Relaxed structures from a DFT study of a vacancy of In in In2O3 (Ia-3)

They can include metastable forms and reference structures, such as a clean host or a free molecule. Learned potentials proposed many of the starting structures, and made any amorphous part.

A periodic cell (In63O96, net moment 1 μB), relaxed in HSE06:
159
Lattice="0 -10.157 -10.157 0 -10.157 10.157 -10.157 0 10.157" pbc="T T T"
In -2.176 -10.153 -7.641
In -0.017 -7.615 -7.273
O -0.961 -11.569 -6.415
O -1.45 -8.825 -6.009
In -0.005 -15.238 -5.067
In -2.49 -12.378 -5.11
In -0.004 -5.076 -5.073
O -1.408 -13.894 -4.101
O -3.766 -8.813 -4.075
O -4.037 -11.607 -3.773
O -1.329 -11.124 -3.651
O -0.979 -6.513 -3.73
O -6.18 -9.719 -3.018
In -2.16 -15.275 -2.527
In -2.863 -10.157 -2.538
In -2.16 -5.038 -2.55
In -4.982 -12.787 -2.296
O -6.18 -10.595 -2.06
O -3.71 -14.285 -1.417
O -1.33 -9.189 -1.426
O -0.963 -3.656 -1.359
O -0.979 -13.8 -1.347
O -4.038 -8.706 -1.304
O -1.406 -16.584 -0.962
O -3.766 -11.5 -1.002
O -1.408 -6.419 -0.976
In -5.078 -15.221 0.008
In -0.004 -15.237 -0.004
In -2.544 -13.036 -0.006
In -7.716 -12.397 0.04
In -2.49 -7.935 0.033
In -5.075 -5.056 0.019
In -0.005 -5.075 -0.01
In -2.52 -2.871 -0.02
In -5.011 -10.083 0.056
O -1.45 -11.488 0.932
O -3.665 -16.573 0.983
O -6.464 -8.806 0.97
O -3.65 -6.412 0.98
O -1.414 -1.343 0.968
O -6.072 -11.562 1.187
O -4.127 -13.797 1.332
O -0.961 -8.744 1.338
O -4.095 -3.65 1.338
O -0.998 -18.897 1.371
O -1.366 -14.255 1.413
O -6.428 -6.046 1.43
O -1.341 -4.107 1.418
O -8.822 -11.15 1.485
O -3.704 -9.159 1.459
In -0.017 -12.698 2.196
In -5.079 -7.595 2.212
In -0.016 -2.54 2.204
In -2.883 -15.235 2.54
In -7.293 -10.136 2.518
In -2.871 -5.078 2.54
In -2.176 -10.16 2.564
In -5.085 -12.689 2.859
In -0.016 -7.616 2.876
In -5.079 -2.561 2.869
O -3.76 -11.133 3.637
O -3.704 -0.997 3.621
O -4.127 -16.673 3.748
O -1.366 -16.215 3.667
O -6.42 -14.276 3.658
O -9.197 -13.804 3.742
O -0.998 -11.573 3.709
O -8.826 -9.178 3.661
O -6.062 -8.74 3.727
O -4.095 -6.506 3.742
O -1.341 -6.049 3.662
O -6.428 -4.11 3.65
O -6.506 -11.514 4.037
O -3.665 -13.896 4.097
O -1.414 -8.813 4.112
O -8.748 -6.435 4.125
O -3.65 -3.744 4.1
In -5.011 -0.073 5.025
In -2.544 -17.434 5.086
In -5.078 -15.249 5.073
In -7.621 -13.046 5.062
In -2.523 -12.351 5.079
In -10.148 -10.153 5.084
In -5.084 -10.159 5.065
In -7.624 -7.962 5.08
In -2.52 -7.284 5.1
In -5.075 -5.1 5.061
In -7.647 -2.894 5.056
O -1.406 -13.886 6.042
O -8.717 -11.503 6.042
O -3.673 -8.814 6.048
O -6.46 -16.739 6.105
O -6.489 -6.436 6.052
O -6.052 -13.872 6.419
O -4.141 -11.591 6.407
O -9.181 -8.741 6.433
O -0.963 -6.5 6.44
O -6.031 -3.681 6.388
O -3.71 -16.185 6.497
O -8.798 -14.268 6.489
O -1.38 -11.116 6.503
O -6.424 -9.193 6.49
O -3.73 -6.047 6.506
O -8.797 -4.156 6.498
In -10.142 -12.701 7.274
In -5.078 -7.612 7.275
In -4.982 -17.683 7.376
In -7.274 -15.241 7.634
In -7.954 -10.156 7.619
In -2.9 -10.156 7.619
In -7.274 -5.072 7.603
In -10.077 -17.843 7.96
In -5.078 -12.701 7.962
In -10.142 -7.612 7.963
O -8.797 -16.157 8.739
O -3.73 -14.266 8.731
O -6.424 -11.12 8.747
O -1.38 -9.197 8.734
O -8.798 -6.045 8.748
O -6.031 -16.632 8.849
O -9.182 -11.572 8.804
O -4.141 -8.722 8.83
O -6.052 -6.441 8.818
O -9.182 -1.552 8.937
O -6.46 -3.574 9.132
O -6.489 -13.877 9.186
O -3.673 -11.499 9.189
O -8.717 -8.81 9.195
O -8.879 -18.836 9.383
In -10.115 -0.016 10.098
In -7.647 -17.419 10.181
In -7.624 -12.351 10.157
In -10.148 -10.16 10.153
In -5.084 -10.153 10.172
In -2.523 -7.962 10.158
In -7.621 -7.267 10.175
O -8.748 -13.878 11.112
O -6.506 -8.799 11.2
O -8.738 -3.785 11.157
O -9.21 -16.611 11.539
O -6.062 -11.573 11.51
O -9.197 -6.509 11.495
O -8.826 -11.135 11.576
O -3.76 -9.18 11.6
O -6.42 -6.037 11.579
In -5.085 -7.624 12.379
In -7.983 -15.235 12.697
In -7.293 -10.177 12.719
In -7.971 -5.078 12.697
O -8.822 -9.163 13.752
O -9.21 -13.859 13.855
O -6.072 -8.751 14.05
O -8.738 -6.371 14.237
O -6.464 -11.507 14.267
In -7.716 -7.916 15.198
In -10.115 -10.14 15.296
O -8.879 -11.634 16.011
O -9.182 -8.605 16.457
In -10.078 -12.627 17.434

A periodic cell (In63O96, charge -1), relaxed in HSE06:
159
Lattice="0 -10.157 -10.157 0 -10.157 10.157 -10.157 0 10.157" pbc="T T T"
In -2.194 -10.149 -7.623
In -0.013 -7.617 -7.28
O -0.955 -11.569 -6.42
O -1.416 -8.82 -6.025
In -2.482 -12.372 -5.11
In -0.005 -5.077 -5.073
In -5.053 -10.236 -5.017
O -1.398 -13.892 -4.107
O -3.663 -8.824 -4.099
O -3.977 -11.633 -3.765
O -1.286 -11.122 -3.654
O -0.969 -6.512 -3.728
O -6.098 -9.672 -3.087
In -2.182 -5.064 -2.551
In -2.182 -15.251 -2.529
In -2.829 -10.157 -2.54
In -5.033 -12.668 -2.27
O -6.098 -10.643 -1.993
O -3.732 -14.255 -1.429
O -0.969 -13.803 -1.352
O -1.286 -9.192 -1.426
O -0.985 -3.672 -1.366
O -3.977 -8.682 -1.315
O -1.422 -16.576 -0.964
O -3.663 -11.491 -0.982
O -1.398 -6.422 -0.973
In -5.053 -10.079 -0.063
In -5.075 -15.203 -0.006
In -0.005 -15.238 -0.007
In -2.534 -13.03 -0.014
In -7.726 -12.363 0.003
In -2.482 -7.943 0.029
In -5.075 -5.075 0.008
In -0.002 -5.068 -0.014
In -2.527 -2.877 -0.018
O -1.416 -11.495 0.945
O -3.674 -16.571 0.982
O -6.468 -8.801 0.955
O -3.642 -6.413 0.98
O -1.436 -1.342 0.979
O -6.075 -11.556 1.165
O -4.122 -13.796 1.333
O -0.955 -8.745 1.34
O -4.103 -3.652 1.338
O -1.015 -18.894 1.369
O -1.366 -14.259 1.41
O -3.722 -9.18 1.425
O -6.425 -6.051 1.425
O -1.342 -4.107 1.418
O -8.831 -11.138 1.474
In -0.013 -12.697 2.2
In -5.067 -7.613 2.193
In -0.013 -2.536 2.195
In -2.887 -15.236 2.538
In -2.194 -10.165 2.543
In -7.28 -10.137 2.492
In -2.876 -5.079 2.538
In -5.093 -12.688 2.841
In -0.013 -7.621 2.882
In -5.067 -2.544 2.884
O -3.767 -11.137 3.634
O -4.122 -16.676 3.744
O -1.366 -16.213 3.666
O -6.419 -14.284 3.659
O -9.197 -13.808 3.738
O -1.015 -11.577 3.708
O -8.808 -9.179 3.651
O -6.054 -8.742 3.719
O -4.103 -6.505 3.739
O -1.342 -6.05 3.659
O -6.425 -4.107 3.652
O -3.722 -0.978 3.652
O -6.509 -11.517 4.023
O -3.674 -13.9 4.095
O -1.436 -8.816 4.098
O -8.746 -6.435 4.12
O -3.642 -3.744 4.097
In -2.534 -17.441 5.091
In -5.075 -15.268 5.083
In -7.613 -13.054 5.057
In -2.537 -12.358 5.075
In -10.131 -10.154 5.075
In -5.087 -10.161 5.056
In -7.617 -7.959 5.071
In -2.527 -7.281 5.094
In -5.075 -5.082 5.068
In -0.002 -5.089 5.091
In -7.648 -2.89 5.067
O -1.422 -13.896 6.041
O -8.694 -11.506 6.039
O -3.679 -8.813 6.046
O -6.491 -6.428 6.05
O -6.475 -16.743 6.097
O -6.049 -13.878 6.419
O -4.158 -11.592 6.405
O -9.168 -8.738 6.429
O -0.985 -6.485 6.442
O -6.031 -3.657 6.398
O -3.732 -16.216 6.505
O -8.79 -14.274 6.486
O -1.406 -11.122 6.501
O -6.42 -9.192 6.484
O -3.739 -6.045 6.502
O -8.803 -4.158 6.5
In -5.033 -17.804 7.347
In -10.13 -12.704 7.27
In -5.083 -7.607 7.271
In -7.264 -15.262 7.627
In -7.948 -10.157 7.617
In -2.918 -10.157 7.617
In -7.264 -5.052 7.606
In -10.104 -17.836 7.962
In -5.083 -12.707 7.963
In -10.13 -7.611 7.964
O -8.803 -16.156 8.733
O -3.739 -14.269 8.732
O -6.42 -11.123 8.75
O -1.406 -9.193 8.733
O -8.79 -6.04 8.748
O -6.031 -16.658 8.835
O -9.169 -11.576 8.805
O -4.158 -8.722 8.829
O -6.049 -6.436 8.815
O -9.252 -1.566 8.948
O -6.475 -3.571 9.137
O -6.491 -13.886 9.184
O -3.679 -11.502 9.187
O -8.694 -8.809 9.195
O -8.918 -18.822 9.393
In -7.648 -17.425 10.167
In -7.617 -12.355 10.163
In -10.131 -10.161 10.159
In -5.087 -10.153 10.177
In -2.537 -7.957 10.159
In -7.613 -7.26 10.176
O -8.746 -13.879 11.113
O -8.735 -3.771 11.149
O -6.509 -8.798 11.21
O -9.208 -16.609 11.536
O -6.054 -11.573 11.515
O -9.197 -6.507 11.496
O -8.808 -11.135 11.583
O -3.767 -9.177 11.6
O -6.419 -6.031 11.575
In -5.093 -7.626 12.393
In -7.974 -15.236 12.695
In -7.28 -10.178 12.742
In -7.974 -5.079 12.695
O -8.831 -9.176 13.76
O -9.208 -13.862 13.855
O -6.075 -8.758 14.068
O -8.735 -6.386 14.242
O -6.468 -11.513 14.279
In -7.726 -7.951 15.231
In -10.143 -10.146 15.29
O -8.918 -11.649 15.998
O -9.252 -8.592 16.443
In -10.104 -12.635 17.429
In -10.143 -10.168 20.258

A periodic cell (In63O96, charge -2, net moment 1 μB), relaxed in HSE06:
159
Lattice="0 -10.157 -10.157 0 -10.157 10.157 -10.157 0 10.157" pbc="T T T"
In -2.196 -10.15 -7.623
In -0.014 -7.618 -7.281
O -0.956 -11.57 -6.419
O -1.417 -8.821 -6.026
In -2.483 -12.372 -5.11
In -0.005 -5.077 -5.073
In -5.055 -10.235 -5.017
O -1.4 -13.893 -4.107
O -3.663 -8.825 -4.098
O -3.978 -11.633 -3.765
O -1.287 -11.123 -3.654
O -0.97 -6.512 -3.73
O -6.104 -9.67 -3.088
In -2.184 -5.064 -2.551
In -2.184 -15.251 -2.529
In -2.829 -10.157 -2.54
In -5.035 -12.667 -2.27
O -6.103 -10.643 -1.993
O -3.733 -14.254 -1.431
O -0.97 -13.802 -1.35
O -1.287 -9.192 -1.426
O -0.987 -3.672 -1.366
O -3.978 -8.682 -1.315
O -1.422 -16.576 -0.964
O -3.663 -11.489 -0.982
O -1.4 -6.422 -0.974
In -5.055 -10.08 -0.064
In -5.075 -15.204 -0.006
In -0.005 -15.238 -0.007
In -2.535 -13.029 -0.014
In -7.726 -12.363 0.002
In -2.483 -7.942 0.03
In -5.076 -5.075 0.008
In -0.002 -5.068 -0.014
In -2.527 -2.876 -0.017
O -1.417 -11.494 0.946
O -3.673 -16.571 0.982
O -6.469 -8.801 0.955
O -3.642 -6.412 0.98
O -1.437 -1.341 0.979
O -6.076 -11.556 1.165
O -4.12 -13.795 1.331
O -0.956 -8.745 1.339
O -4.103 -3.652 1.337
O -1.015 -18.894 1.367
O -1.363 -14.258 1.412
O -3.723 -9.179 1.425
O -6.424 -6.05 1.426
O -1.341 -4.107 1.418
O -8.832 -11.137 1.474
In -0.014 -12.697 2.201
In -5.067 -7.613 2.194
In -0.013 -2.537 2.196
In -2.886 -15.236 2.538
In -2.196 -10.165 2.543
In -7.281 -10.137 2.493
In -2.876 -5.079 2.538
In -5.094 -12.688 2.839
In -0.013 -7.621 2.881
In -5.067 -2.544 2.883
O -3.767 -11.137 3.633
O -8.809 -9.178 3.649
O -4.12 -16.676 3.746
O -1.363 -16.213 3.665
O -6.418 -14.282 3.658
O -9.197 -13.807 3.739
O -1.015 -11.577 3.709
O -6.055 -8.739 3.72
O -4.103 -6.505 3.74
O -1.341 -6.051 3.659
O -6.424 -4.107 3.651
O -3.723 -0.979 3.652
O -6.51 -11.514 4.024
O -3.673 -13.901 4.094
O -1.437 -8.817 4.098
O -8.745 -6.434 4.12
O -3.642 -3.745 4.097
In -2.535 -17.442 5.09
In -5.075 -15.268 5.082
In -7.613 -13.053 5.058
In -2.538 -12.359 5.074
In -10.131 -10.154 5.075
In -5.088 -10.161 5.057
In -7.617 -7.958 5.071
In -2.527 -7.281 5.094
In -5.076 -5.082 5.068
In -0.002 -5.089 5.091
In -7.648 -2.889 5.067
O -1.422 -13.896 6.041
O -8.694 -11.504 6.04
O -3.678 -8.813 6.047
O -6.493 -6.426 6.049
O -6.477 -16.741 6.099
O -6.049 -13.876 6.418
O -4.156 -11.592 6.404
O -9.169 -8.737 6.427
O -0.987 -6.486 6.443
O -6.032 -3.654 6.397
O -3.733 -16.217 6.508
O -8.792 -14.274 6.487
O -1.404 -11.122 6.502
O -6.42 -9.19 6.485
O -3.74 -6.045 6.502
O -8.804 -4.157 6.501
In -5.035 -17.805 7.348
In -10.131 -12.704 7.271
In -5.084 -7.607 7.272
In -7.264 -15.263 7.627
In -7.947 -10.157 7.617
In -2.917 -10.157 7.617
In -7.264 -5.052 7.607
In -10.104 -17.836 7.961
In -5.084 -12.707 7.961
In -10.131 -7.611 7.963
O -8.804 -16.157 8.733
O -3.741 -14.269 8.732
O -6.42 -11.124 8.748
O -1.404 -9.193 8.732
O -8.792 -6.041 8.747
O -6.032 -16.66 8.837
O -9.169 -11.578 8.807
O -4.155 -8.722 8.83
O -6.049 -6.438 8.815
O -9.255 -1.566 8.948
O -6.477 -3.573 9.135
O -6.494 -13.888 9.184
O -3.678 -11.501 9.187
O -8.694 -8.811 9.194
O -8.916 -18.824 9.392
In -7.648 -17.425 10.167
In -7.617 -12.357 10.163
In -10.131 -10.161 10.159
In -5.088 -10.153 10.177
In -2.538 -7.956 10.159
In -7.613 -7.262 10.176
O -8.746 -13.881 11.114
O -8.735 -3.771 11.148
O -6.51 -8.801 11.209
O -9.207 -16.611 11.535
O -6.055 -11.575 11.514
O -9.197 -6.507 11.495
O -8.809 -11.137 11.584
O -3.767 -9.178 11.601
O -6.418 -6.032 11.576
In -5.094 -7.627 12.395
In -7.974 -15.236 12.695
In -7.281 -10.178 12.741
In -7.972 -5.079 12.695
O -8.833 -9.177 13.76
O -9.207 -13.861 13.856
O -6.076 -8.758 14.069
O -8.736 -6.387 14.243
O -6.469 -11.514 14.279
In -7.726 -7.952 15.232
In -10.144 -10.146 15.29
O -8.916 -11.648 15.999
O -9.254 -8.592 16.443
In -10.104 -12.635 17.429
In -10.144 -10.168 20.258

A periodic cell (In63O96, charge -1, net moment 2 μB), relaxed in HSE06:
159
Lattice="0 -10.157 -10.157 0 -10.157 10.157 -10.157 0 10.157" pbc="T T T"
In -2.186 -10.159 -7.621
O -0.968 -11.583 -6.408
O -1.42 -8.818 -6.023
In -2.538 -12.356 -5.077
In 0.001 -10.163 -5.072
O -1.418 -13.899 -4.109
O -3.655 -8.815 -4.107
O -4.108 -11.58 -3.737
O -0.965 -6.497 -3.728
O -1.343 -11.142 -3.65
In -2.165 -15.282 -2.529
In -2.884 -10.165 -2.538
In -2.192 -5.079 -2.536
In -5.077 -12.697 -2.193
O -3.734 -14.263 -1.439
O -6.421 -11.133 -1.437
O -1.341 -9.19 -1.429
O -0.967 -13.804 -1.349
O -4.101 -8.744 -1.349
O -0.968 -3.659 -1.344
O -3.657 -11.502 -0.968
O -1.418 -6.428 -0.97
O -1.58 -16.463 -0.868
In 0 -15.276 -0.017
In -2.528 -13.055 -0.014
In -7.627 -12.34 -0.014
In -5.093 -10.152 -0.012
In 0.001 -10.161 -0.004
In -2.542 -7.966 -0.004
In -5.076 -5.082 -0.001
In -2.536 -2.877 0.004
O -3.664 -16.598 0.977
O -1.422 -11.502 0.963
O -6.487 -8.798 0.98
O -3.652 -6.427 0.972
O -1.417 -1.363 0.998
O -4.104 -13.822 1.337
O -6.049 -11.576 1.336
O -0.972 -8.737 1.328
O -0.963 -18.896 1.392
O -1.34 -14.262 1.425
O -8.814 -11.136 1.428
O -3.737 -9.19 1.415
O -6.419 -6.044 1.423
O -1.339 -4.119 1.416
O -4.103 -3.663 1.351
In -5.083 -7.611 2.19
In -2.876 -15.241 2.53
In -7.277 -10.152 2.528
In -2.198 -10.163 2.525
In -2.881 -5.083 2.534
In -5.077 -12.697 2.872
In -10.155 -7.619 2.905
In -5.078 -2.54 2.883
O -1.333 -6.052 3.625
O -4.107 -16.657 3.732
O -1.348 -16.202 3.673
O -6.418 -14.262 3.65
O -9.183 -13.817 3.726
O -0.97 -11.578 3.726
O -3.735 -11.133 3.651
O -8.807 -9.192 3.671
O -6.046 -8.736 3.734
O -4.103 -6.502 3.735
O -6.422 -4.108 3.662
O -3.732 -0.972 3.661
O -3.656 -13.893 4.102
O -6.498 -11.501 4.101
O -1.433 -8.818 4.082
O -8.734 -6.42 4.135
O -3.655 -3.736 4.109
In -2.537 -17.428 5.082
In -10.136 -15.247 5.073
In -5.078 -15.234 5.075
In -7.614 -13.04 5.074
In -2.54 -12.354 5.075
In -5.077 -10.161 5.074
In -0.016 -10.147 5.072
In -7.617 -7.967 5.081
In -2.533 -7.288 5.079
In -10.155 -5.074 5.086
In -5.074 -5.08 5.079
In -7.617 -2.881 5.08
In -5.081 0 5.08
O -6.492 -16.573 6.039
O -8.733 -11.501 6.05
O -3.663 -8.822 6.042
O -6.497 -6.423 6.05
O -1.421 -13.893 6.051
O -1.001 -6.463 6.348
O -6.046 -13.815 6.423
O -4.11 -11.581 6.422
O -9.188 -8.74 6.429
O -6.047 -3.659 6.42
O -6.41 -19.34 6.503
O -3.726 -16.205 6.489
O -8.804 -14.256 6.48
O -1.351 -11.137 6.482
O -6.428 -9.19 6.491
O -3.742 -6.054 6.5
O -8.811 -4.096 6.508
In -5.075 -17.772 7.268
In -10.148 -12.71 7.276
In -0.006 -12.685 7.277
In -5.08 -7.624 7.268
In -7.272 -15.233 7.627
In -7.963 -10.159 7.62
In -2.884 -10.163 7.625
In -7.269 -5.073 7.619
In -5.078 -12.698 7.969
In -10.156 -7.619 7.964
O -3.719 -14.274 8.74
O -6.435 -11.119 8.74
O -8.812 -6.048 8.728
O -6 -16.656 8.804
O -9.186 -11.578 8.811
O -4.151 -8.738 8.806
O -6.052 -6.495 8.808
O -9.189 -1.436 8.809
O -8.675 -16.031 8.898
O -1.478 -9.355 8.898
O -6.461 -13.866 9.198
O -3.692 -11.527 9.196
O -8.736 -8.81 9.187
O -6.497 -3.736 9.189
O -8.576 -19.093 9.298
In -10.148 -20.273 10.143
In -7.651 -17.408 10.129
In -2.509 -7.987 10.134
In -5.062 -5.085 10.144
In -7.618 -12.361 10.162
In -5.079 -10.157 10.156
In -7.612 -7.272 10.153
In -10.154 -5.077 10.153
O -6.502 -8.811 11.128
O -8.731 -3.737 11.119
O -8.737 -13.873 11.158
O -9.196 -16.655 11.549
O -6.05 -11.575 11.509
O -9.18 -6.501 11.486
O -8.814 -11.12 11.571
O -3.737 -9.193 11.582
O -6.415 -6.049 11.571
In -10.155 -12.703 12.348
In -10.156 -2.535 12.347
In -5.073 -7.627 12.35
In -7.968 -15.237 12.693
In -7.275 -10.155 12.692
In -7.956 -5.075 12.683
In -10.155 -7.62 13.024
O -8.823 -9.184 13.777
O -9.188 -13.812 13.907
O -6.051 -8.737 13.893
O -8.723 -6.42 14.24
O -6.5 -11.5 14.267
In -7.624 -7.952 15.238
O -8.737 -11.497 16.207
O -9.15 -8.784 16.503
In -7.99 -10.108 17.791

A periodic cell (In63O96, charge -2, net moment 1 μB), relaxed in HSE06:
159
Lattice="0 -10.157 -10.157 0 -10.157 10.157 -10.157 0 10.157" pbc="T T T"
In -2.157 -10.136 -7.679
In -0.017 -7.62 -7.293
O -0.945 -11.569 -6.361
O -1.411 -8.813 -5.974
In -2.521 -12.331 -5.089
In -0.002 -10.148 -5.074
In 0 -5.092 -5.09
O -1.424 -13.886 -4.102
O -3.66 -8.804 -4.093
O -4.113 -11.578 -3.733
O -0.972 -6.493 -3.725
O -1.342 -11.124 -3.623
In -0.002 -12.691 -2.888
In -2.172 -15.239 -2.524
In -2.889 -10.157 -2.54
In -2.207 -5.086 -2.535
In -5.082 -12.69 -2.185
In -0.006 -7.623 -2.197
O -3.733 -14.257 -1.427
O -6.442 -11.141 -1.409
O -1.352 -9.187 -1.412
O -0.976 -3.656 -1.362
O -0.971 -13.77 -1.332
O -4.113 -8.731 -1.343
O -3.659 -11.493 -0.97
O -1.431 -6.434 -0.98
O -1.411 -16.508 -0.947
In -2.542 -13.039 0.001
In -0.003 -10.159 -0.001
In -5.076 -10.141 0
In -2.541 -7.965 0.006
In -5.08 -5.077 0.001
In -0.009 -5.096 -0.003
In -2.548 -2.875 0.02
In -7.554 -12.379 0.127
O -3.666 -16.595 0.942
O -1.427 -11.497 0.977
O -6.485 -8.81 0.983
O -3.663 -6.434 0.969
O -1.576 -1.476 1.143
O -4.097 -13.833 1.344
O -0.971 -8.741 1.346
O -1.338 -14.251 1.436
O -5.934 -11.563 1.351
O -3.722 -9.181 1.427
O -6.416 -6.047 1.421
O -1.345 -4.193 1.4
O -4.134 -3.684 1.357
O -1.166 -18.716 1.469
O -8.663 -11.333 1.57
In -5.081 -7.618 2.198
In -0.025 -2.496 2.163
In -2.881 -15.268 2.515
In -7.287 -10.16 2.54
In -2.188 -10.154 2.544
In -2.882 -5.086 2.538
In -5.058 -12.703 2.893
In 0 -7.627 2.889
In -5.058 -2.526 2.887
O -6.429 -14.268 3.642
O -4.113 -16.666 3.724
O -1.351 -16.183 3.675
O -9.207 -13.831 3.718
O -0.954 -11.577 3.741
O -3.716 -11.127 3.66
O -8.809 -9.165 3.668
O -6.05 -8.737 3.734
O -4.106 -6.498 3.739
O -1.348 -6.066 3.667
O -6.417 -4.104 3.669
O -3.728 -0.954 3.664
O -3.659 -13.899 4.101
O -6.472 -11.509 4.12
O -1.422 -8.819 4.113
O -8.737 -6.414 4.107
O -3.651 -3.73 4.115
In -7.635 -13.037 5.048
In -5.061 -20.306 5.063
In -2.536 -17.433 5.074
In -5.087 -15.24 5.062
In -2.547 -12.352 5.069
In -5.082 -10.154 5.074
In -7.623 -7.96 5.072
In -2.523 -7.272 5.106
In -5.068 -5.076 5.084
In -0.003 -5.074 5.075
In -7.609 -2.88 5.092
O -6.505 -16.575 6.037
O -1.445 -13.916 6.023
O -3.684 -8.805 6.018
O -6.5 -6.418 6.046
O -8.729 -11.495 6.051
O -6.047 -13.813 6.411
O -4.104 -11.573 6.412
O -9.183 -8.73 6.432
O -0.946 -6.483 6.426
O -6.054 -3.66 6.436
O -6.395 -19.337 6.473
O -3.738 -16.202 6.487
O -8.808 -14.247 6.481
O -1.341 -11.161 6.485
O -6.436 -9.186 6.49
O -3.731 -6.044 6.509
O -8.819 -4.122 6.49
In -0.051 -12.741 7.221
In -5.084 -17.766 7.269
In -5.085 -7.621 7.27
In -7.275 -15.223 7.614
In -7.965 -10.156 7.615
In -2.886 -10.138 7.615
In -7.277 -5.074 7.63
In -10.14 -17.804 7.995
In -5.075 -12.694 7.954
O -1.472 -8.997 8.539
O -8.81 -16.122 8.746
O -3.732 -14.268 8.741
O -6.438 -11.135 8.729
O -8.822 -6.058 8.724
O -6.025 -16.629 8.8
O -9.188 -11.574 8.814
O -4.191 -8.746 8.809
O -6.068 -6.49 8.804
O -9.038 -1.597 8.753
O -8.575 -18.84 9.009
O -6.493 -13.88 9.183
O -3.677 -11.51 9.159
O -8.747 -8.816 9.182
O -6.482 -3.734 9.207
In -7.62 -17.427 10.145
In -5.089 -10.164 10.147
In -2.487 -8.002 10.122
In -10.151 -15.222 10.163
In -7.619 -12.352 10.153
In -7.625 -7.278 10.157
In -5.066 -5.097 10.151
O -8.728 -13.876 11.145
O -6.54 -8.826 11.12
O -8.737 -3.814 11.096
O -9.162 -16.632 11.508
O -6.061 -11.591 11.504
O -9.192 -6.543 11.492
O -8.821 -11.127 11.572
O -3.804 -9.222 11.563
O -6.424 -6.06 11.575
In -5.066 -7.64 12.32
In -10.153 -12.693 12.356
In -7.953 -15.234 12.698
In -7.273 -10.159 12.687
In -7.981 -5.085 12.68
O -8.818 -9.207 13.796
O -9.178 -13.799 13.906
O -6.052 -8.735 13.879
O -6.508 -11.499 14.271
O -8.735 -6.428 14.251
In -7.616 -7.964 15.217
In -10.153 -10.155 15.251
O -8.716 -11.507 16.29
O -9.188 -8.73 16.509
In -7.934 -10.069 17.797
